Relaxed surfaces of Li2Cr2O7 (C2/c)

Miller indices refer to the conventional cell with roughly a = 7.3 Å, b = 8.2 Å, c = 9.8 Å, beta = 111.6°. A slab's termination, or an adsorbate's site, needn't be the most stable one. Unless it was free, the lattice is the bulk crystal's, which may come from another functional.

A (110) slab (8 Cr, 8 Li and 28 O atoms), relaxed in r2SCAN+rVV10:
44
Lattice="5.4925 0 0 -2.4881 9.6291 0 0 0 27.8255" pbc="T T F"
O 2.23 8.206 7.305
O 3.344 0.282 8.732
Cr 1.769 8.582 8.753
O 1.027 7.332 9.465
O -2.242 8.967 9.73
Li 2.554 1.299 10.102
O 1.073 2.545 10.601
Li 0.231 6.223 10.726
O -0.643 4.467 11.173
O 4.083 1.932 11.271
Cr -1.635 8.653 11.284
O -0.253 9.488 11.416
Cr -0.183 2.944 11.5
O -1.355 7.056 11.483
Li 3.323 5.437 12.122
O 1.458 6.311 12.291
O 2.828 9.149 12.409
Li 3.584 0.257 12.728
O 0.299 2.845 13.193
O 2.811 3.945 13.306
Cr 1.156 6.756 13.819
O 2.531 1.413 13.941
O 0.473 8.216 13.885
Cr 1.848 2.873 14.007
O 0.193 5.684 14.519
O 2.705 6.784 14.632
Li -0.58 9.372 15.098
O 0.176 0.48 15.417
O 1.547 3.318 15.535
Li -0.319 4.192 15.703
O 4.359 2.573 16.343
Cr 3.187 6.685 16.325
O 3.257 0.141 16.409
Cr 4.64 0.976 16.541
O -1.079 7.697 16.555
O 3.647 5.162 16.652
Li 2.774 3.406 17.099
O 1.931 7.084 17.224
Li 0.45 8.33 17.723
O 5.247 0.662 18.096
O 1.978 2.297 18.36
Cr 1.236 1.047 19.072
O -0.339 9.347 19.093
O 0.774 1.423 20.521

A (011) slab (16 Cr, 16 Li and 56 O atoms), relaxed in r2SCAN+rVV10 with the first 40 atoms held:
88
Lattice="7.3581 0 0 3.6436 12.3142 0 0 0 27.0041" pbc="T T F"
O 5.137 5.106 11.222
O 4.608 0.146 11.383
Li 3.198 9.123 11.387
O 10.638 11.108 11.398
Li 5.982 3.252 11.64
Cr 6.664 11.754 11.609
Cr 8.521 5.395 11.838
O 6.967 1.402 11.87
O 4.194 7.483 11.874
Cr 6.195 0.008 12.111
O 7.75 4 12.078
O 6.808 10.234 12.075
Li 1.376 2.151 12.309
Cr 4.337 5.963 12.34
O 2.75 5.257 12.566
O 7.722 6.609 12.551
Li 7.804 8.594 12.562
O 2.221 0.296 12.727
O 4.986 2.97 13.327
O 9.571 9.121 13.251
O 9.694 12.046 13.677
O 5.109 5.895 13.753
O 1.458 2.405 14.277
Li 6.877 6.422 14.443
O 4.572 9.759 14.438
O 6.959 8.406 14.453
Li 2.303 0.55 14.695
Cr 2.985 9.053 14.664
Cr 4.842 2.693 14.893
O 7.873 4.782 14.929
O 6.931 11.015 14.926
O 4.071 1.299 15.134
O 3.129 7.532 15.13
Cr 6.159 9.621 15.166
Cr 8.016 3.261 15.395
Li 8.699 11.764 15.364
O 6.429 2.556 15.621
O 4.043 3.908 15.606
Li 4.125 5.893 15.617
O 9.544 9.909 15.782
O 6.185 2.342 7.127
O 5.154 8.63 7.236
O 8.895 7.775 8.233
O 1.154 2.411 8.415
Cr 6.797 2.091 8.545
O 3.699 1.509 8.681
Li 2.482 6.085 8.74
Cr 4.955 8.225 8.735
O 3.272 4.125 8.764
O 4.313 6.72 8.844
O 8.204 10.272 8.811
O 6.563 0.526 8.998
Li 8.324 12.19 9.034
Cr 2.699 2.657 9.18
Li 5.016 4.857 9.287
Cr 8.162 8.733 9.287
O 6.518 8.187 9.517
O 4.042 9.352 9.484
O 6.12 3.141 9.598
Li 4.072 11.327 9.581
O 5.894 11.825 10.199
O 8.676 5.669 10.272
O 8.848 8.587 10.743
O 2.539 2.569 10.772
O 1.14 0.132 16.232
O 5.832 6.428 16.261
O 6.004 9.347 16.732
O 1.429 3.19 16.805
Li 3.251 3.689 17.423
O 8.561 11.875 17.406
O 3.281 5.663 17.52
O 8.163 6.828 17.487
Cr 6.519 6.283 17.717
Li 9.664 10.158 17.718
Cr 0.98 0.045 17.824
O 4.474 2.175 18.006
Li 6.357 2.825 17.97
O 6.477 4.744 18.193
O 3.009 8.295 18.16
O 4.05 10.891 18.241
O 7.338 1.192 18.323
Cr 2.367 6.79 18.269
Li 4.841 8.931 18.264
Cr 4.241 0.61 18.459
O 2.525 0.29 18.589
O 5.786 7.24 18.771
O 2.169 6.386 19.769
O 4.852 0.359 19.877

A (11-1) slab (8 Cr, 8 Li and 28 O atoms), relaxed in r2SCAN+rVV10:
44
Lattice="5.4925 0 0 2.4406 9.6141 0 0 0 23.7881" pbc="T T F"
O 1.883 4.731 7.127
O 4.753 2.149 7.228
O 5.81 6.869 7.352
Li 3.214 3.352 7.458
O 1.072 0.282 7.744
Li 5.008 8.568 8.033
Cr 6.732 5.813 8.135
Cr 5.277 1.067 8.298
O 4.094 0.03 8.679
O 2.595 6.698 8.845
O 2.747 2.902 9.243
O 5.89 5.085 9.293
O 5.734 1.914 9.767
O 4.746 7.928 9.898
Cr 3.338 7.238 10.309
Cr 1.802 2.371 10.42
Li 6.078 9.125 10.764
O 2.391 8.319 11.012
O 2.495 1.089 11.12
Li 5.328 4.807 11.194
O 3.605 5.982 11.296
O 1.557 3.533 11.507
O 6.376 6.081 12.281
O 4.328 3.632 12.492
Li 2.605 4.807 12.594
O 5.438 8.525 12.668
O 5.542 1.295 12.776
Li 1.855 0.489 13.024
Cr 6.131 7.243 13.369
Cr 4.595 2.376 13.479
O 3.187 1.686 13.89
O 2.199 7.7 14.021
O 2.043 4.53 14.495
O 5.186 6.712 14.545
O 5.338 2.916 14.943
O 3.839 9.584 15.109
Cr 2.656 8.547 15.49
Cr 1.201 3.802 15.654
Li 2.925 1.047 15.755
O 6.861 9.332 16.044
Li 4.719 6.262 16.33
O 2.123 2.745 16.436
O 3.18 7.465 16.56
O 6.051 4.883 16.661

A (010) slab (12 Cr, 12 Li and 42 O atoms), relaxed in r2SCAN+rVV10:
66
Lattice="7.3581 0 0 3.6436 9.2256 0 0 0 25.2847" pbc="T T F"
O 9.506 5.812 7.168
O 6.996 8.027 7.168
O 1.422 1.161 7.434
O 4.079 3.451 7.434
Li 7.924 4.849 7.445
Li 8.579 8.989 7.445
O 4.572 6.919 7.71
Cr 2.983 6.54 8.331
Cr 6.162 7.298 8.331
O 5.091 1.276 8.502
O 7.768 3.337 8.502
O 6.896 5.889 8.682
O 9.606 7.949 8.682
Cr 1.203 1.937 8.788
Cr 4.298 2.676 8.788
O 2.75 2.306 9.525
O 3.071 5.628 9.638
O 6.074 8.211 9.638
O 7.742 1.019 9.836
O 5.117 3.593 9.836
Li 5.999 0.212 10.026
Li 6.86 4.401 10.026
Li 4.105 4.8 11.186
Li 5.04 9.038 11.186
O 5.857 5.704 11.349
O 3.288 8.135 11.349
O 5.022 1.102 11.498
O 7.837 3.511 11.498
O 8.251 6.919 11.762
Cr 6.675 6.559 12.442
Cr 9.827 7.279 12.442
O 1.417 1.274 12.55
O 4.084 3.339 12.55
O 3.239 5.886 12.735
O 5.906 7.952 12.735
Cr 4.854 1.947 12.843
Cr 8.005 2.666 12.843
O 6.429 2.306 13.523
O 6.844 5.715 13.786
O 9.659 8.123 13.786
O 4.035 1.091 13.935
O 1.466 3.522 13.935
Li 2.283 0.187 14.098
Li 3.218 4.426 14.098
Li 7.821 4.825 15.259
Li 8.682 9.014 15.259
O 9.563 5.632 15.448
O 6.939 8.206 15.448
O 1.249 1.015 15.646
O 4.252 3.598 15.646
O 4.572 6.919 15.759
Cr 3.025 6.55 16.497
Cr 6.12 7.289 16.497
O 5.074 1.277 16.603
O 7.785 3.336 16.603
O 6.912 5.889 16.782
O 9.59 7.95 16.782
Cr 1.161 1.927 16.954
Cr 4.34 2.686 16.954
O 2.75 2.306 17.575
Li 6.102 0.237 17.84
Li 6.757 4.376 17.84
O 3.244 5.774 17.851
O 5.901 8.064 17.851
O 7.685 1.199 18.117
O 5.174 3.414 18.117

A (111) slab (12 Cr, 12 Li and 42 O atoms), relaxed in r2SCAN+rVV10:
66
Lattice="5.4925 0 0 -1.9243 12.3574 0 0 0 27.9923" pbc="T T F"
O 4.669 1.307 7.224
O 1.631 7.128 8.17
O -0.767 6.127 8.486
Cr 4.237 1.167 8.725
Li 3.793 4.469 8.824
O 1.439 12.191 8.941
Cr 0.33 7.159 9.056
O 3.464 2.539 9.207
O -0.21 8.702 9.212
Li 0.749 10.469 9.587
O 0.236 1.044 9.685
O 2.935 4.859 10.476
Li 3.823 9.216 10.468
O -0.824 10.981 10.631
O 0.785 6.57 10.669
Li 2.6 2.893 11.004
O 3.367 7.417 11.048
Cr 0.838 0.176 11.05
O 2 10.025 11.085
Cr 2.374 6.175 11.246
O 2.222 0.885 11.479
O 0.875 3.372 11.943
O 5.285 0.234 12.259
O 3.89 2.749 12.524
Cr 1.748 9.85 12.682
O 2.189 5.859 12.807
O 0.852 8.557 12.943
Li 3.508 0.745 12.952
Cr -0.267 3.486 13.047
O 1.019 11.145 13.322
O -0.59 5.04 13.356
O 3.307 9.642 13.449
Li 0.359 6.745 13.56
Li 3.209 5.613 14.433
O 0.261 2.716 14.543
O 4.158 7.318 14.637
O 2.55 1.213 14.671
Cr 3.836 8.871 14.946
O 2.716 3.8 15.049
Li 0.06 11.613 15.04
O 1.379 6.499 15.185
Cr 1.82 2.507 15.31
O -0.321 9.608 15.468
O -1.717 12.123 15.733
O 2.693 8.986 16.049
O 1.346 11.473 16.513
Cr 1.195 6.182 16.746
O 1.569 2.332 16.907
O 0.201 4.94 16.944
Cr 2.731 12.181 16.942
Li 0.969 9.464 16.989
O 2.784 5.787 17.323
O 4.392 1.377 17.361
Li -0.255 3.141 17.524
O 0.633 7.499 17.516
O 3.332 11.313 18.307
Li 2.82 1.888 18.405
O 3.779 3.655 18.78
O 0.104 9.818 18.786
Cr 3.239 5.198 18.936
O 2.129 0.167 19.051
Li -0.225 7.889 19.168
Cr -0.669 11.19 19.268
O 4.335 6.231 19.506
O 1.938 5.23 19.822
O -1.1 11.051 20.768

A (001) slab (8 Cr, 8 Li and 28 O atoms), relaxed in r2SCAN+rVV10:
44
Lattice="5.4925 0 0 -0.5638 5.4635 0 0 0 32.3495" pbc="T T F"
Li 3.515 4.919 7.596
O 5.203 0.878 7.917
O 4.188 3.267 8.044
O 1.777 5.158 8.247
Cr 4.972 2.142 8.873
O 1.032 2.782 9.36
Cr 1.506 4.446 9.664
O 4.15 1.728 10.205
O 2.867 4.371 10.527
O 0.369 5.237 10.465
Li 4.729 0.079 11.386
Li 3.239 2.669 11.729
O 4.537 3.861 12.616
O 1.494 2.911 12.655
O 3.81 1.02 12.855
Cr 0.39 3.709 13.49
O 0.973 5.32 13.86
Cr 3.075 0.605 14.238
O 0.067 2.938 14.877
O 2.778 1.915 15.128
O 3.42 5.049 15.065
Li 3.841 3.34 15.977
Li 1.088 2.123 16.373
O 2.151 3.548 17.221
O 1.508 0.414 17.284
O 4.862 2.526 17.473
Cr 1.854 4.859 18.111
O 3.955 0.144 18.489
Cr 4.539 1.755 18.86
O 1.119 4.443 19.494
O 0.391 1.602 19.734
O 3.435 2.552 19.694
Li 1.689 2.794 20.62
Li 0.2 5.384 20.963
O 2.061 1.092 21.823
O 4.56 0.226 21.884
O 0.779 3.735 22.144
Cr 3.423 1.017 22.686
O 3.897 2.682 22.99
Cr -0.043 3.321 23.476
O 3.151 0.305 24.102
O 0.741 2.196 24.305
O -0.275 4.586 24.433
Li 1.414 0.544 24.753

A (021) slab (12 Cr, 12 Li and 42 O atoms), relaxed in r2SCAN+rVV10 with the first 26 atoms held:
66
Lattice="7.3581 0 0 -0.0355 10.0868 0 0 0 26.7847" pbc="T T F"
O 5.9 1.234 11.108
O 6.808 8.858 11.207
O 4.194 6.176 11.848
O 5.137 3.713 11.947
O 2.372 0.983 12.185
Li 0.445 7.443 12.167
Cr 1.163 4.174 12.446
O 2.213 8.153 12.664
Cr 4.337 4.868 12.753
O 0.364 5.548 12.758
Li 5.982 2.072 12.907
O 0.391 2.918 13.098
O 2.75 4.264 13.182
O 4.572 9.121 13.603
O 6.967 0.38 13.687
Li 1.376 1.226 13.878
O 6.959 7.837 14.027
Cr 2.985 8.517 14.032
O 5.109 5.231 14.12
Cr 6.159 9.21 14.338
O 4.986 2.314 14.6
Li 6.877 5.942 14.618
O 2.186 9.672 14.838
O 3.129 7.209 14.937
O 0.514 4.527 15.578
O 1.458 2.064 15.677
O 5.217 5.772 7.135
O 0.704 7.731 8.095
O 1.543 5.257 8.289
Cr 4.985 5.802 8.683
Li 4.196 8.924 8.666
O 5.834 9.827 8.947
Cr 0.777 6.463 9.032
O 4.085 7.114 9.077
O 4.296 4.401 9.186
Li 2.454 3.886 9.267
O 6.51 5.924 9.49
O 0.907 0.693 9.867
O 3.244 2.005 9.893
Li 4.962 2.873 10.229
Cr 6.679 0.065 10.292
O 3.223 9.474 10.269
O 1.492 6.851 10.442
Cr 2.478 0.77 10.603
O 1.323 3.942 10.875
Li 3.199 7.541 10.874
Li 4.124 5.843 15.911
O 6 9.442 15.91
Cr 4.88 2.528 16.181
O 5.83 6.534 16.343
Cr 0.679 3.233 16.493
O 4.1 3.911 16.516
Li 2.396 0.425 16.555
O 4.114 1.293 16.892
O 6.451 2.604 16.918
O 0.813 7.46 17.295
Li 4.869 9.498 17.518
O 3.027 8.983 17.598
O 3.238 6.27 17.707
O 1.489 3.557 17.838
Cr 6.545 6.921 17.752
Li 3.127 4.46 18.118
Cr 2.338 7.582 18.101
O 5.78 8.128 18.496
O 6.619 5.654 18.69
O 2.106 7.612 19.649

A (011) slab (24 Cr, 24 Li and 84 O atoms), relaxed in r2SCAN+rVV10 with the first 44 atoms held:
132
Lattice="7.3581 0 0 3.6436 12.3142 0 0 0 33.1148" pbc="T T F"
O 9.694 12.046 13.677
O 5.109 5.895 13.753
O 1.458 2.405 14.277
Li 6.877 6.422 14.443
O 4.572 9.759 14.438
O 6.959 8.406 14.453
Li 2.303 0.55 14.695
Cr 2.985 9.053 14.664
Cr 4.842 2.693 14.893
O 7.873 4.782 14.929
O 6.931 11.015 14.926
O 4.071 1.299 15.134
O 3.129 7.532 15.13
Cr 6.159 9.621 15.166
Cr 8.016 3.261 15.395
Li 8.699 11.764 15.364
O 6.429 2.556 15.621
O 4.043 3.908 15.606
Li 4.125 5.893 15.617
O 9.544 9.909 15.782
O 5.892 6.419 16.306
O 1.307 0.268 16.382
O 6.015 9.345 16.732
O 1.43 3.193 16.809
O 8.78 12.018 17.333
Li 3.198 3.72 17.498
O 3.28 5.705 17.509
O 8.251 7.057 17.494
Cr 6.664 6.352 17.72
Li 9.625 10.163 17.751
Cr 4.807 12.306 17.948
O 4.194 2.081 17.984
O 3.252 8.314 17.981
O 6.808 4.831 18.186
Cr 2.48 6.92 18.222
O 4.035 10.912 18.189
Li 5.02 9.063 18.419
Cr 4.337 0.56 18.451
O 0.364 1.207 18.661
Li 7.804 3.191 18.672
O 6.394 12.169 18.676
O 5.865 7.208 18.837
O 2.213 3.718 19.361
O 8.63 9.881 19.438
O 6.195 2.295 7.102
O 5.205 8.608 7.245
O 8.947 7.754 8.257
O 1.171 2.376 8.373
Cr 6.814 2.064 8.519
O 3.715 1.491 8.706
O 3.276 4.105 8.736
Cr 5.003 8.2 8.743
Li 2.524 6.063 8.759
O 4.363 6.695 8.845
O 8.216 10.253 8.773
O 6.579 0.506 8.996
Li 8.338 12.172 9.1
Cr 2.7 2.641 9.165
Li 5.017 4.821 9.287
Cr 8.2 8.728 9.288
O 6.563 8.159 9.53
O 4.088 9.327 9.493
O 6.151 3.135 9.562
Li 4.053 11.3 9.574
O 5.848 11.813 10.193
O 8.763 5.654 10.329
O 8.888 8.636 10.748
O 2.51 2.581 10.755
O 5.035 5.006 11.239
O 8.275 12.311 11.285
Li 3.295 9.098 11.38
O 3.348 11.089 11.452
Li 5.991 3.242 11.587
Cr 6.629 11.712 11.593
O 6.942 1.381 11.842
O 4.148 7.409 11.84
Cr 8.525 5.382 11.884
O 7.723 4 12.092
O 6.71 10.193 12.072
Cr 9.843 12.289 12.108
Li 1.379 2.166 12.311
Cr 4.296 5.91 12.365
O 7.704 6.609 12.547
Li 7.816 8.589 12.526
O 2.264 0.315 12.715
O 2.714 5.237 12.693
O 4.997 2.961 13.327
O 9.571 9.126 13.255
O 2.325 6.652 19.788
O 5.109 0.487 19.86
O 4.608 4.376 20.421
O 5.059 9.298 20.4
Li 6.865 1.024 20.589
O 6.977 3.004 20.568
Cr 3.027 3.703 20.75
Li 5.943 7.447 20.804
O 6.958 5.613 21.023
Cr 8.482 9.639 21.007
O 4.257 11.735 21.043
Cr 6.156 4.231 21.231
O 3.174 2.204 21.275
O 7.739 8.232 21.273
Li 8.69 6.371 21.528
Cr 4.338 10.215 21.522
Li 4.027 0.515 21.735
O 7.618 10.838 21.662
O 10.049 9.616 21.83
O 2.288 4.607 21.876
O 5.793 0.977 22.367
O 4.813 7.031 22.36
O 5.918 3.959 22.786
O 5.118 10.114 22.921
Li 6.913 10.627 23.541
O 3.235 0.286 23.622
O 0.76 1.454 23.585
O 8.53 6.478 23.553
Cr 6.481 0.885 23.827
Li 2.305 4.792 23.828
Cr 4.623 6.972 23.95
Li 9.986 9.755 24.014
O 8.101 9.107 24.119
O 2.959 2.918 24.269
O 10.108 11.674 24.342
Cr 2.319 1.413 24.372
Li 4.798 3.55 24.355
O 4.046 5.508 24.379
O 3.607 8.122 24.409
Cr 7.867 7.549 24.596
O 6.151 7.237 24.742
O 5.734 1.859 24.857
O 2.118 1.005 25.87
O 8.486 7.318 26.013
